Relaxed structures from a DFT study of N on O's site in amorphous In-Ga oxide (In:Ga = 3:1)

They can include metastable forms and reference structures, such as a clean host or a free molecule. Learned potentials proposed many of the starting structures, and made any amorphous part.

A periodic cell (Ga18In54NO107, charge +1), relaxed in r2SCAN:
180
Lattice="13.2457 0 0 0 13.2457 0 0 0 13.2457" pbc="T T T"
O 10.214 4.933 0.065
O 8.36 6.918 0.102
In 3.726 8.272 0.095
O 7.013 0.896 0.338
O 1.916 11.237 0.312
In 13.12 11.38 0.257
Ga 7.291 8.384 0.422
In 12.245 5.073 0.531
O 3.611 13.236 0.511
In 12.871 1.743 0.61
O 11.497 9.974 0.624
O 12.046 13.127 0.909
In 9.082 0.653 1.01
In 8.376 5.043 1.034
O 3.501 6.14 0.965
N 5.54 3.316 1.107
O 4.454 2.302 1.201
O 1.503 1.413 1.493
O 8.656 2.875 1.507
O 1.061 5.155 1.498
In 5.457 13.118 1.542
In 12.287 8.185 1.685
In 9.377 10.168 1.775
O 8.532 12.086 1.862
O 12.227 3.345 1.971
O 1.064 8.532 1.951
In 2.172 12.515 1.968
O 4.033 8.773 2.066
O 7.466 9.047 2.114
Ga 6.962 2.556 2.248
In 4.855 5.1 2.199
O 6.811 5.775 2.25
O 11.954 6.15 2.428
In 2.087 6.861 2.577
O 0.289 11.607 2.559
O 10.412 8.416 2.743
O 10.236 1.002 2.789
In 2.878 2.291 2.759
O 5.649 11.576 2.954
In 11.75 12.737 2.991
O 6.543 0.943 3.082
Ga 0.125 4.434 3.14
O 9.468 4.991 3.054
Ga 4.484 10.184 3.102
In 10.387 3.035 3.19
O 3.328 0.408 3.359
Ga 10.393 6.591 3.413
O 10.614 11.037 3.414
O 2.915 11.085 3.544
O 4.203 3.552 3.696
O 3.68 6.087 3.692
In 1.081 9.99 3.715
In 7.526 12.24 3.694
O 1.462 3.203 3.945
O 6.986 3.417 3.921
In 7.066 8.564 4.05
O 0.965 5.8 4.147
O 12.67 8.73 4.141
In 7.602 5.359 4.191
O 8.687 7.229 4.32
Ga 11.026 9.488 4.277
O 12.251 3.596 4.478
O 7.932 10.371 4.621
O 5.141 9.348 4.706
O 12.29 0.395 4.809
In 5.471 2.279 4.869
O 2.076 8.48 4.888
In 2.803 4.476 5.167
O 11.12 6.454 5.191
O 6.1 6.831 5.15
In 3.978 7.524 5.152
In 3.192 12.628 5.162
O 9.869 2.861 5.318
In 0.304 2.119 5.427
O 5.123 0.31 5.547
In 0.206 7.147 5.505
O 8.471 12.948 5.538
O 0.925 11.109 5.653
O 10.312 9.286 5.935
In 10.386 0.823 5.988
In 11.374 4.534 6.019
O 1.807 0.717 6.144
O 8.192 5.378 6.298
In 9.479 7.37 6.285
O 4.205 3.259 6.391
O 2.72 6.158 6.361
In 8.91 10.871 6.379
O 6.735 2.454 6.645
O 3.484 11.205 6.691
In 13.163 12.624 6.666
In 6.773 0.208 6.769
O 1.463 3.436 6.752
In 1.967 9.609 6.789
In 5.252 10.034 6.822
Ga 6.757 6.476 6.889
O 10.97 12.145 6.891
O 12.245 1.55 7.087
In 8.625 3.362 7.056
O 12.902 5.624 7.122
O 3.963 8.413 7.122
O 0.267 8.464 7.075
O 6.846 11.246 7.255
O 7.643 8.02 7.365
In 2.898 2.034 7.625
O 5.462 5.534 7.736
O 9.363 1.495 7.761
Ga 5.751 3.662 7.775
O 10.487 4.18 7.827
Ga 0.909 4.589 8.085
In 3.63 6.513 8.178
O 10.312 7.364 8.223
In 11.989 8.618 8.392
O 9.31 10.366 8.395
O 3.98 0.459 8.459
O 0.907 12.446 8.556
Ga 10.661 11.585 8.669
In 3.111 11.901 8.73
O 6.774 0.251 8.789
In 11.239 2.278 8.803
O 7.458 3.94 8.761
O 4.723 2.82 8.997
O 4.779 10.436 8.998
O 2.363 5.138 9.124
In 11.458 5.648 9.054
O 2.149 9.788 9.07
O 12.1 10.516 9.085
O 12.82 4.008 9.304
In 8.647 8.406 9.298
In 6.571 11.434 9.492
O 1.889 2.38 9.58
O 12.712 7.181 9.716
O 10.288 13.064 9.662
In 8.486 1 9.791
Ga 5.156 1.099 9.864
O 4.357 7.504 9.869
Ga 3.744 9.222 9.984
O 9.58 2.758 10.143
Ga 8.318 4.709 10.194
O 7.748 6.593 10.187
In 0.614 10.849 10.211
In 0.929 0.556 10.274
O 12.245 1.412 10.392
In 3.496 3.801 10.411
O 7.477 9.743 10.406
O 10.093 5.303 10.581
O 2.313 12.162 10.714
O 5.138 12.627 10.754
O 6.776 1.538 10.974
O 10.175 8.53 10.961
In 0.393 3.387 11.138
In 5.891 6.708 11.082
O 7.892 12.324 11.081
O 5.181 4.795 11.244
Ga 11.167 13.14 11.325
O 4.315 2.02 11.437
O 12.845 12.296 11.517
In 0.257 7.422 11.585
Ga 8.601 10.683 11.585
O 10.374 11.253 11.629
O 13.097 9.521 11.662
O 3.66 9.665 11.743
O 7.97 4.129 12.022
Ga 11.248 9.661 11.982
O 1.014 1.557 12.146
In 10.024 3.161 12.112
O 0.322 5.34 12.077
In 9.963 6.766 12.079
Ga 6.514 13.077 12.086
In 6.11 3.104 12.228
O 2.459 3.871 12.272
In 3.71 11.683 12.286
O 10.044 0.999 12.426
O 2.158 7.231 12.36
O 12.078 3.189 12.565
O 5.755 7.876 12.79
In 2.906 1.807 12.942
O 11.864 7.27 13.016
Ga 2.063 5.477 13.093
O 8.534 9.702 13.115
O 5.707 11.747 13.16

A periodic cell (Ga18In54NO107, charge +1), relaxed in HSE06:
180
Lattice="13.2457 0 0 0 13.2457 0 0 0 13.2457" pbc="T T T"
O 10.223 4.907 0.047
O 8.391 6.903 0.113
In 3.743 8.26 0.088
O 7.01 0.879 0.304
O 1.896 11.277 0.317
In 13.111 11.405 0.275
Ga 7.306 8.36 0.418
In 12.242 5.065 0.544
O 3.625 13.233 0.537
In 12.892 1.759 0.61
O 11.533 9.97 0.597
O 12.102 13.153 0.944
In 9.059 0.67 1.016
In 8.395 5.024 1.029
O 3.503 6.134 0.973
N 5.512 3.307 1.104
O 4.425 2.337 1.203
O 1.531 1.456 1.465
O 8.617 2.876 1.517
O 1.064 5.155 1.513
In 5.494 13.086 1.501
In 12.278 8.186 1.665
In 9.348 10.179 1.773
O 8.519 12.101 1.873
O 12.237 3.355 1.978
O 1.038 8.514 1.996
O 4.03 8.808 2.033
In 2.167 12.522 1.982
O 7.477 9.016 2.114
In 4.855 5.1 2.199
O 6.822 5.727 2.243
Ga 6.928 2.568 2.261
O 11.942 6.168 2.413
In 2.074 6.847 2.577
O 0.294 11.611 2.584
O 10.42 8.426 2.731
O 10.252 1.02 2.756
In 2.877 2.297 2.769
O 5.642 11.578 2.935
O 6.531 0.932 3.048
In 11.755 12.751 3
O 9.483 4.981 3.051
Ga 4.474 10.189 3.103
In 10.401 3.031 3.203
Ga 0.137 4.431 3.153
O 3.209 0.42 3.413
Ga 10.394 6.596 3.41
O 10.619 11.044 3.365
O 2.913 11.087 3.558
O 4.195 3.558 3.705
O 3.677 6.102 3.679
In 1.079 9.994 3.731
In 7.505 12.25 3.693
O 6.959 3.416 3.934
O 1.467 3.211 3.962
In 7.071 8.56 4.05
In 7.619 5.349 4.178
O 0.949 5.815 4.157
O 12.662 8.764 4.186
O 8.692 7.221 4.317
Ga 11.014 9.507 4.253
O 12.256 3.596 4.487
O 7.895 10.381 4.605
O 5.137 9.342 4.698
O 12.285 0.409 4.813
In 5.459 2.305 4.903
O 2.072 8.49 4.91
O 6.112 6.84 5.141
In 3.974 7.526 5.147
In 2.809 4.469 5.178
O 11.12 6.451 5.191
In 3.164 12.634 5.186
O 9.88 2.843 5.318
In 0.308 2.123 5.44
O 5.115 0.33 5.538
In 0.187 7.17 5.498
O 8.456 12.931 5.551
O 0.93 11.117 5.677
O 10.254 9.308 5.882
In 10.4 0.824 6.01
In 11.393 4.541 6.02
O 1.789 0.721 6.176
O 8.198 5.355 6.271
In 9.5 7.384 6.279
O 4.198 3.252 6.405
O 2.782 6.145 6.351
In 8.855 10.857 6.369
O 6.74 2.456 6.661
O 3.468 11.22 6.706
In 13.171 12.633 6.678
In 6.754 0.203 6.76
O 1.466 3.439 6.762
In 1.958 9.612 6.797
In 5.212 10.044 6.815
Ga 6.78 6.46 6.866
O 11.013 12.17 6.897
O 12.248 1.57 7.087
In 8.638 3.359 7.051
O 12.91 5.619 7.126
O 0.28 8.445 7.095
O 3.957 8.418 7.118
O 6.808 11.232 7.243
O 7.688 7.977 7.367
In 2.893 2.042 7.635
O 5.487 5.533 7.732
O 9.378 1.505 7.762
Ga 5.776 3.664 7.801
O 10.503 4.176 7.814
Ga 0.912 4.588 8.097
In 3.656 6.506 8.171
O 10.348 7.382 8.213
In 12.044 8.59 8.449
O 9.3 10.373 8.358
O 3.965 0.468 8.466
Ga 10.659 11.574 8.644
O 0.903 12.454 8.574
In 3.106 11.911 8.748
O 6.785 0.233 8.771
In 11.25 2.278 8.803
O 7.486 3.95 8.759
O 4.731 2.822 9.005
O 4.767 10.445 9.004
O 2.386 5.134 9.109
In 11.45 5.634 9.051
O 2.144 9.809 9.075
O 12.093 10.502 9.081
O 12.827 4.01 9.323
In 8.665 8.399 9.29
In 6.564 11.428 9.483
O 1.893 2.383 9.581
O 12.719 7.131 9.741
O 10.261 13.031 9.662
In 8.486 0.996 9.77
Ga 5.152 1.101 9.863
O 4.347 7.513 9.862
Ga 3.734 9.231 9.988
O 9.607 2.724 10.146
Ga 8.3 4.733 10.207
O 7.728 6.603 10.19
In 0.602 10.868 10.21
In 0.928 0.567 10.278
O 12.239 1.376 10.374
In 3.503 3.799 10.414
O 7.499 9.746 10.374
O 10.075 5.317 10.565
O 2.305 12.169 10.723
O 5.131 12.632 10.736
O 6.775 1.539 10.95
O 10.171 8.52 10.971
In 5.873 6.706 11.068
O 7.879 12.307 11.065
In 0.411 3.402 11.152
O 5.192 4.79 11.232
Ga 11.156 13.134 11.311
O 4.322 2.025 11.448
O 12.829 12.281 11.531
In 0.264 7.407 11.6
O 13.094 9.489 11.599
Ga 8.598 10.674 11.576
O 10.364 11.242 11.632
O 3.664 9.665 11.751
O 7.973 4.11 12.014
Ga 11.263 9.666 11.96
O 1.027 1.57 12.134
In 10.039 3.141 12.098
O 0.326 5.335 12.109
In 9.979 6.756 12.082
Ga 6.509 13.073 12.052
In 6.113 3.099 12.228
O 2.461 3.878 12.258
In 3.692 11.685 12.295
O 2.154 7.23 12.385
O 10.062 0.992 12.454
O 12.089 3.18 12.562
O 5.768 7.848 12.786
In 2.914 1.805 12.945
O 11.868 7.256 13.013
Ga 2.067 5.471 13.106
O 8.514 9.71 13.12
O 5.694 11.743 13.12

A periodic cell (Ga18In54NO107, net moment 1 μB), relaxed in r2SCAN:
180
Lattice="13.2457 0 0 0 13.2457 0 0 0 13.2457" pbc="T T T"
O 8.168 6.93 0.009
O 5.618 11.879 0.018
O 10.057 4.967 0.074
In 3.637 8.277 0.058
O 1.901 11.344 0.288
In 13.078 11.345 0.267
O 6.515 1.245 0.363
Ga 7.187 8.437 0.407
O 3.516 0.263 0.523
In 12.086 5.003 0.579
In 12.878 1.703 0.7
O 11.433 10.053 0.744
O 3.437 6.197 0.897
In 8.143 5.116 1.003
O 3.447 3.346 1.119
N 6.432 3.796 1.074
O 11.84 13.131 1.065
In 9.71 0.429 1.257
O 9.064 2.448 1.477
O 0.966 5.162 1.455
In 12.22 8.219 1.714
In 5.316 13.172 1.677
In 9.342 10.153 1.821
O 1.031 8.505 1.885
O 8.549 12.1 1.856
O 12.209 3.339 1.985
In 4.728 4.872 2.031
O 3.95 8.822 2.033
In 2.15 12.536 1.981
O 1.105 1.136 2.055
Ga 7.253 2.396 2.102
O 7.391 9.053 2.109
O 11.797 6.225 2.303
O 6.585 5.946 2.387
In 2.058 6.822 2.548
O 0.291 11.479 2.5
In 2.813 2.254 2.714
O 10.316 8.441 2.784
O 9.355 4.959 2.93
O 5.662 11.554 2.986
O 6.664 0.889 3.065
Ga 0.183 4.381 3.135
Ga 4.483 10.177 3.09
O 3.605 0.418 3.221
In 10.393 3.032 3.225
In 11.966 12.665 3.213
O 10.408 0.884 3.341
Ga 10.294 6.546 3.381
O 2.913 11.13 3.539
O 10.628 11.071 3.508
O 3.647 5.953 3.625
O 4.352 3.387 3.68
In 1.121 9.897 3.66
In 7.544 12.219 3.719
O 7.244 3.271 3.841
O 1.568 3.277 3.984
In 7.024 8.486 4.026
O 0.86 5.857 4.053
O 12.63 8.698 4.073
In 7.528 5.276 4.175
O 8.641 7.157 4.315
Ga 10.999 9.478 4.293
O 12.3 3.556 4.425
O 7.933 10.3 4.576
O 5.113 9.318 4.687
In 5.668 2.199 4.772
O 2.087 8.411 4.818
O 12.568 0.355 4.975
O 11.086 6.31 5.146
In 3.971 7.458 5.069
In 3.382 12.659 5.092
In 3.015 4.398 5.156
O 6.059 6.811 5.182
O 9.852 2.937 5.313
In 0.436 2.135 5.424
In 0.058 7.092 5.448
O 5.301 0.226 5.484
O 0.863 10.926 5.607
O 8.528 12.852 5.585
In 10.451 0.882 5.884
O 10.32 9.223 5.961
O 1.97 0.692 6.092
In 11.476 4.32 6.1
O 8.128 5.35 6.281
O 2.848 6.092 6.311
In 9.498 7.248 6.263
O 4.351 3.197 6.378
In 8.823 10.755 6.38
O 6.812 2.386 6.623
O 3.451 11.209 6.645
In 0.065 12.489 6.641
In 6.867 0.175 6.81
O 1.601 3.416 6.755
In 1.971 9.521 6.751
In 5.21 10.036 6.82
O 12.11 2.159 6.893
Ga 6.75 6.478 6.901
O 11.159 12.325 6.924
In 8.657 3.362 7.042
O 0.243 8.403 7.019
O 12.942 5.589 7.075
O 3.914 8.424 7.084
O 7.667 8.021 7.334
O 6.83 11.191 7.279
In 3.001 1.999 7.624
Ga 5.798 3.632 7.729
O 9.434 1.492 7.757
O 5.498 5.523 7.796
O 10.417 4.308 7.878
Ga 0.967 4.583 8.041
In 3.674 6.549 8.153
O 10.319 7.402 8.189
In 11.942 8.722 8.291
O 4.107 0.41 8.426
O 9.399 10.411 8.356
O 0.943 12.527 8.54
Ga 10.718 11.674 8.604
O 7.486 3.88 8.738
In 3.08 11.922 8.693
O 6.847 0.208 8.825
In 11.242 2.39 8.801
O 4.781 2.814 8.985
In 11.514 5.745 9.033
O 4.739 10.474 9.013
O 12.163 10.598 9.025
O 2.399 5.189 9.057
O 2.116 9.83 9.069
O 12.881 4.131 9.296
In 8.642 8.41 9.269
O 1.997 2.338 9.536
In 6.517 11.462 9.563
O 12.689 7.345 9.687
O 10.326 13.062 9.721
In 8.532 1.014 9.809
Ga 5.195 1.128 9.875
O 4.372 7.561 9.859
Ga 3.705 9.261 10.016
Ga 8.417 4.653 10.123
O 9.631 2.75 10.212
O 7.761 6.577 10.153
In 0.961 0.634 10.32
O 12.385 1.603 10.309
In 3.503 3.863 10.321
In 0.595 10.888 10.256
O 7.473 9.774 10.364
O 10.135 5.347 10.526
O 2.284 12.218 10.706
O 5.121 12.692 10.823
O 10.031 8.557 10.941
O 6.813 1.547 10.971
In 5.912 6.715 11.075
In 0.216 3.429 11.177
O 7.843 12.32 11.217
O 5.13 4.836 11.303
O 4.353 2.135 11.425
Ga 11.047 12.94 11.423
In 0.154 7.476 11.592
Ga 8.585 10.658 11.596
O 12.822 12.392 11.585
O 10.377 11.147 11.694
O 13.066 9.623 11.755
O 3.582 9.756 11.762
O 7.985 4.11 11.888
O 2.2 4.021 11.959
In 9.807 6.743 12.018
O 0.031 5.43 12.144
Ga 11.184 9.475 12.13
In 6.134 3.14 12.235
Ga 6.474 13.186 12.176
O 1.004 1.595 12.303
In 9.871 3.041 12.281
O 2.06 7.233 12.296
In 3.659 11.812 12.316
O 9.986 0.852 12.443
O 11.948 3.095 12.647
O 5.672 7.97 12.722
In 2.915 2.071 12.868
O 11.623 7.618 12.902
Ga 1.975 5.486 13.075
O 8.485 9.709 13.145

A periodic cell (Ga18In54NO107, net moment 1 μB), relaxed in HSE06:
180
Lattice="13.2457 0 0 0 13.2457 0 0 0 13.2457" pbc="T T T"
O 8.211 6.91 0.036
O 5.581 11.88 0.01
O 10.069 4.934 0.051
In 3.652 8.266 0.061
O 6.499 1.24 0.335
O 1.871 11.376 0.29
In 13.061 11.37 0.283
Ga 7.197 8.398 0.417
O 3.509 0.263 0.527
In 12.085 4.981 0.597
In 12.889 1.702 0.693
O 11.452 10.051 0.728
O 3.428 6.188 0.908
In 8.164 5.086 0.994
O 3.452 3.33 1.129
N 6.446 3.79 1.072
O 11.85 13.148 1.096
In 9.723 0.434 1.289
O 9.059 2.427 1.537
O 0.969 5.145 1.474
In 12.213 8.226 1.706
In 5.311 13.178 1.657
In 9.33 10.149 1.816
O 1.012 8.488 1.922
O 8.571 12.102 1.874
O 1.123 1.154 2.029
O 12.211 3.332 1.992
In 4.718 4.862 2.031
O 3.95 8.859 2.004
In 2.143 12.545 1.986
Ga 7.251 2.403 2.131
O 7.4 9.021 2.114
O 11.773 6.245 2.272
O 6.584 5.895 2.371
O 0.296 11.49 2.519
In 2.039 6.803 2.55
In 2.813 2.255 2.723
O 10.32 8.451 2.774
O 9.362 4.955 2.923
O 5.653 11.568 2.971
O 6.646 0.889 3.054
Ga 0.197 4.365 3.149
Ga 4.473 10.191 3.088
O 3.582 0.419 3.224
In 10.405 3.025 3.237
In 11.973 12.664 3.236
O 10.43 0.883 3.375
Ga 10.291 6.551 3.375
O 2.905 11.141 3.547
O 10.643 11.07 3.481
O 3.635 5.959 3.62
O 4.348 3.388 3.688
In 1.115 9.9 3.672
In 7.528 12.224 3.707
O 7.223 3.278 3.858
O 1.58 3.276 4.001
In 7.027 8.494 4.032
O 0.833 5.867 4.05
O 12.622 8.711 4.096
In 7.543 5.277 4.159
O 8.642 7.155 4.31
Ga 10.989 9.487 4.282
O 12.31 3.551 4.431
O 7.904 10.312 4.561
O 5.105 9.32 4.677
In 5.664 2.215 4.791
O 2.089 8.423 4.827
O 12.6 0.361 4.98
O 11.081 6.311 5.141
In 3.968 7.465 5.057
In 3.379 12.675 5.092
In 3.034 4.394 5.162
O 6.067 6.834 5.172
O 9.864 2.937 5.315
In 0.449 2.141 5.444
In 0.036 7.1 5.442
O 5.288 0.251 5.492
O 0.847 10.915 5.628
O 8.506 12.838 5.585
In 10.466 0.892 5.888
O 10.264 9.238 5.922
O 1.981 0.701 6.102
In 11.489 4.322 6.097
O 8.134 5.338 6.253
O 2.9 6.085 6.299
In 9.514 7.262 6.256
O 4.361 3.194 6.384
In 8.768 10.74 6.372
O 6.821 2.385 6.636
O 3.427 11.226 6.647
In 0.082 12.495 6.643
In 1.961 9.518 6.749
In 6.856 0.168 6.8
O 1.615 3.418 6.765
In 5.162 10.052 6.81
O 12.117 2.18 6.887
Ga 6.769 6.469 6.877
O 11.199 12.376 6.941
In 8.668 3.365 7.037
O 0.251 8.385 7.028
O 12.951 5.585 7.062
O 3.899 8.432 7.079
O 7.709 7.984 7.34
O 6.788 11.173 7.259
In 3.015 2.005 7.628
O 9.452 1.504 7.747
Ga 5.812 3.633 7.739
O 5.516 5.527 7.781
O 10.434 4.308 7.867
Ga 0.978 4.595 8.043
In 3.698 6.547 8.139
O 10.356 7.424 8.178
In 12.001 8.698 8.345
O 9.381 10.439 8.326
O 4.098 0.413 8.44
O 0.941 12.536 8.546
Ga 10.714 11.677 8.584
O 7.507 3.901 8.727
In 3.067 11.931 8.7
O 6.874 0.172 8.806
In 11.252 2.389 8.788
O 4.791 2.816 8.989
O 2.433 5.186 9.037
In 11.501 5.736 9.03
O 4.719 10.488 9.016
O 12.149 10.591 9.025
O 2.102 9.849 9.077
O 12.902 4.171 9.31
In 8.657 8.406 9.265
O 2.027 2.334 9.531
In 6.505 11.458 9.56
O 12.694 7.304 9.713
O 10.313 13.045 9.733
In 8.531 1.016 9.778
O 4.354 7.572 9.848
Ga 5.184 1.128 9.884
Ga 3.687 9.273 10.016
Ga 8.374 4.704 10.129
O 9.661 2.712 10.199
O 7.723 6.591 10.155
In 0.973 0.655 10.315
O 12.431 1.646 10.272
In 3.508 3.86 10.323
O 7.481 9.775 10.333
In 0.575 10.915 10.256
O 10.102 5.368 10.507
O 2.265 12.226 10.712
O 5.112 12.692 10.816
O 6.81 1.537 10.938
O 10.022 8.539 10.945
In 5.876 6.715 11.059
In 0.222 3.44 11.179
O 7.819 12.298 11.229
O 5.147 4.824 11.287
O 4.357 2.142 11.434
Ga 10.999 12.898 11.443
In 0.161 7.471 11.608
Ga 8.555 10.64 11.603
O 12.784 12.391 11.599
O 13.059 9.61 11.711
O 10.346 11.121 11.704
O 3.59 9.75 11.77
O 7.999 4.077 11.871
O 2.202 4.03 11.955
In 9.831 6.736 12.032
Ga 11.193 9.47 12.115
In 9.901 3.03 12.234
In 6.149 3.12 12.227
O 0.035 5.43 12.183
Ga 6.457 13.176 12.17
O 1.017 1.608 12.296
O 2.053 7.236 12.325
In 3.64 11.807 12.322
O 10.003 0.849 12.478
O 11.963 3.087 12.647
O 5.683 7.932 12.728
In 2.922 2.07 12.874
O 11.627 7.628 12.892
Ga 1.967 5.482 13.085
O 8.462 9.699 13.154

A periodic cell (Ga18In54NO107, charge -1), relaxed in r2SCAN:
180
Lattice="13.2457 0 0 0 13.2457 0 0 0 13.2457" pbc="T T T"
O 5.554 11.745 0.011
O 9.995 4.972 0.117
Ga 2.328 5.277 0.097
In 3.618 8.274 0.06
Ga 7.207 8.511 0.341
In 13.036 11.439 0.322
O 1.882 11.484 0.294
O 7.072 0.769 0.448
O 3.672 0.339 0.548
In 12.067 4.992 0.56
In 12.774 1.691 0.67
O 11.474 10.06 0.74
In 9.276 0.388 0.853
O 3.339 3.57 1.016
O 3.633 6.258 1.03
N 6.447 3.745 1.058
In 8.065 5.196 1.089
O 11.639 13.218 1.099
O 0.968 5.224 1.422
O 9.117 2.345 1.633
O 1.272 1.284 1.713
In 12.263 8.202 1.725
In 5.439 13.105 1.652
In 9.393 10.132 1.815
O 1.056 8.561 1.892
O 12.221 3.343 1.97
O 3.919 8.847 2.035
O 8.632 12.065 1.977
In 2.167 12.62 2.007
In 4.939 4.943 2.14
O 7.426 9.099 2.052
Ga 7.29 2.434 2.164
O 11.852 6.182 2.328
O 0.265 11.587 2.484
In 2.869 2.357 2.643
O 6.682 6.18 2.584
In 2.139 6.934 2.615
O 10.355 8.4 2.767
O 9.377 4.958 2.939
O 5.644 11.563 3.037
O 6.621 0.924 3.099
Ga 0.18 4.431 3.106
Ga 4.456 10.179 3.122
In 11.823 12.699 3.213
O 3.539 0.498 3.261
In 10.413 2.994 3.268
Ga 10.334 6.525 3.397
O 10.636 11.011 3.515
O 2.905 11.175 3.541
O 4.38 3.409 3.654
O 3.688 5.956 3.68
In 1.096 9.966 3.664
O 10.426 0.916 3.779
In 7.543 12.17 3.77
O 1.578 3.29 3.932
O 7.21 3.318 3.873
In 6.993 8.328 3.886
O 0.918 5.869 4.045
O 12.659 8.688 4.076
In 7.624 5.277 4.272
Ga 11.014 9.436 4.309
O 12.325 3.59 4.422
O 8.71 7.162 4.361
O 7.853 10.195 4.569
O 5.113 9.289 4.67
O 12.965 0.275 4.761
In 5.654 2.197 4.784
O 2.124 8.423 4.755
In 2.982 4.421 5.148
In 3.994 7.452 5.122
In 3.398 12.698 5.102
O 11.14 6.331 5.16
O 9.806 3.142 5.338
O 6.068 6.824 5.268
In 0.451 2.128 5.368
O 5.31 0.243 5.543
In 0.083 7.064 5.457
O 0.865 10.883 5.628
O 8.464 12.759 5.628
In 10.364 0.882 5.888
O 10.334 9.21 5.971
In 11.462 4.337 6.1
O 2.04 0.711 6.16
O 2.796 6.109 6.33
In 9.536 7.249 6.3
O 4.334 3.237 6.377
O 8.15 5.412 6.381
In 8.712 10.622 6.377
O 6.79 2.42 6.636
O 3.464 11.212 6.632
In 0.127 12.537 6.579
O 1.586 3.403 6.723
In 1.984 9.509 6.739
O 12.085 2.04 6.819
In 5.21 10.031 6.787
O 11.244 12.355 6.842
In 6.896 0.219 6.869
Ga 6.754 6.532 6.978
O 0.293 8.35 7.031
In 8.648 3.387 7.095
O 12.939 5.559 7.104
O 3.911 8.427 7.104
O 6.793 11.192 7.324
O 7.697 8.081 7.351
In 3.017 2.006 7.627
O 9.367 1.465 7.691
Ga 5.761 3.662 7.737
O 5.467 5.561 7.825
O 10.446 4.277 7.91
Ga 0.943 4.521 8.041
In 3.621 6.542 8.172
O 10.363 7.372 8.229
O 9.409 10.383 8.318
In 12.027 8.652 8.351
O 4.105 0.427 8.489
Ga 10.753 11.632 8.476
O 0.95 12.525 8.52
In 11.212 2.297 8.737
O 7.43 3.915 8.734
In 3.076 11.927 8.671
O 6.838 0.232 8.888
O 4.763 2.837 9.017
O 2.095 9.832 9.043
O 4.717 10.467 9.031
O 12.181 10.569 8.998
O 2.352 5.165 9.064
In 11.524 5.675 9.123
O 12.839 3.969 9.26
In 8.687 8.416 9.266
O 1.962 2.351 9.504
In 6.508 11.44 9.556
O 10.248 12.964 9.609
O 12.753 7.261 9.711
Ga 5.18 1.137 9.939
O 4.287 7.56 9.882
In 8.518 0.948 9.959
O 7.644 6.628 10.045
Ga 3.656 9.272 10.011
O 9.616 2.709 10.108
Ga 8.289 4.793 10.081
In 0.971 0.637 10.27
O 12.251 1.349 10.268
In 0.601 10.872 10.268
In 3.453 3.864 10.351
O 7.508 9.765 10.351
O 10.033 5.357 10.536
O 2.291 12.222 10.691
O 5.116 12.669 10.85
O 10.057 8.549 10.966
O 6.747 1.531 11.091
In 5.859 6.763 11.079
In 0.169 3.464 11.194
O 7.857 12.274 11.181
Ga 11.17 13.068 11.221
O 5.055 4.891 11.338
O 4.292 2.165 11.481
Ga 8.702 10.637 11.517
In 0.22 7.362 11.648
O 10.467 11.172 11.649
O 12.861 12.357 11.613
O 13.124 9.529 11.709
O 7.936 4.145 11.796
O 3.438 9.73 11.763
O 12.83 5.388 11.91
O 2.103 4.069 11.957
In 9.846 3.175 12.122
In 9.863 6.746 12.084
Ga 11.262 9.492 12.113
O 9.916 0.892 12.191
O 0.929 1.635 12.2
Ga 6.486 13.052 12.188
In 6.098 3.216 12.263
In 3.631 11.802 12.322
O 2.069 7.03 12.463
O 11.868 3.041 12.61
O 5.66 8.068 12.684
In 2.811 2.05 12.914
O 11.646 7.632 12.952
O 8.53 9.762 13.112
O 8.111 6.941 13.184
